Relaxed crystal structures

NaNdW2O8 (I-4), relaxed in HSE06:
{"group": "I-4", "cell": {"a": 5.317, "c": 11.503}, "sites": [["Na", "2a", 0, 0, 0], ["Nd", "2c", 0, 0.5, 0.25], ["W", "2b", 0, 0, 0.5], ["W", "2d", 0, 0.5, 0.75], ["O", "8g", 0.1414, 0.2373, 0.4127], ["O", "8g", 0.1538, 0.7384, 0.832]]}

AgTaWO6 (R3), relaxed in HSE06:
{"group": "R3", "cell": {"a": 5.454, "c": 13.565}, "sites": [["Ag", "3a", 0, 0, 0], ["Ta", "3a", 0, 0, 0.2575], ["W", "3a", 0, 0, 0.7559], ["O", "9b", 0.0044, 0.4719, 0.4911], ["O", "9b", 0.1272, 0.7867, 0.328]]}

AgTaWO6 (Ima2), relaxed in HSE06:
{"group": "Ima2", "cell": {"a": 7.346, "b": 10.172, "c": 7.453}, "sites": [["Ag", "4b", 0.25, 0.7523, 0.2], ["Ta", "4a", 0, 0, -0.0506], ["W", "4b", 0.25, 0.2323, 0.2432], ["O", "4b", 0.25, 0.9272, -0.0382], ["O", "4b", 0.25, 0.316, -0.0318], ["O", "8c", 0.0683, 0.126, 0.1498], ["O", "8c", 0.0691, 0.1312, 0.7784]]}

AgTaWO6 (Pna21), relaxed in HSE06:
{"group": "Pna2_1", "cell": {"a": 7.326, "b": 10.177, "c": 7.445}, "sites": [["Ag", "4a", -0.0098, 0.5056, 0.2], ["Ta", "4a", 0.7364, 0.7582, 0.9472], ["W", "4a", -0.0046, 0.9822, 0.2413], ["O", "4a", 0.9764, 0.6783, 0.9622], ["O", "4a", 0.0117, 0.0639, 0.9676], ["O", "4a", 0.7977, 0.8888, 0.1492], ["O", "4a", 0.1605, 0.8636, 0.1502], ["O", "4a", 0.7987, 0.8953, 0.7806], ["O", "4a", 0.1593, 0.8675, 0.7734]]}
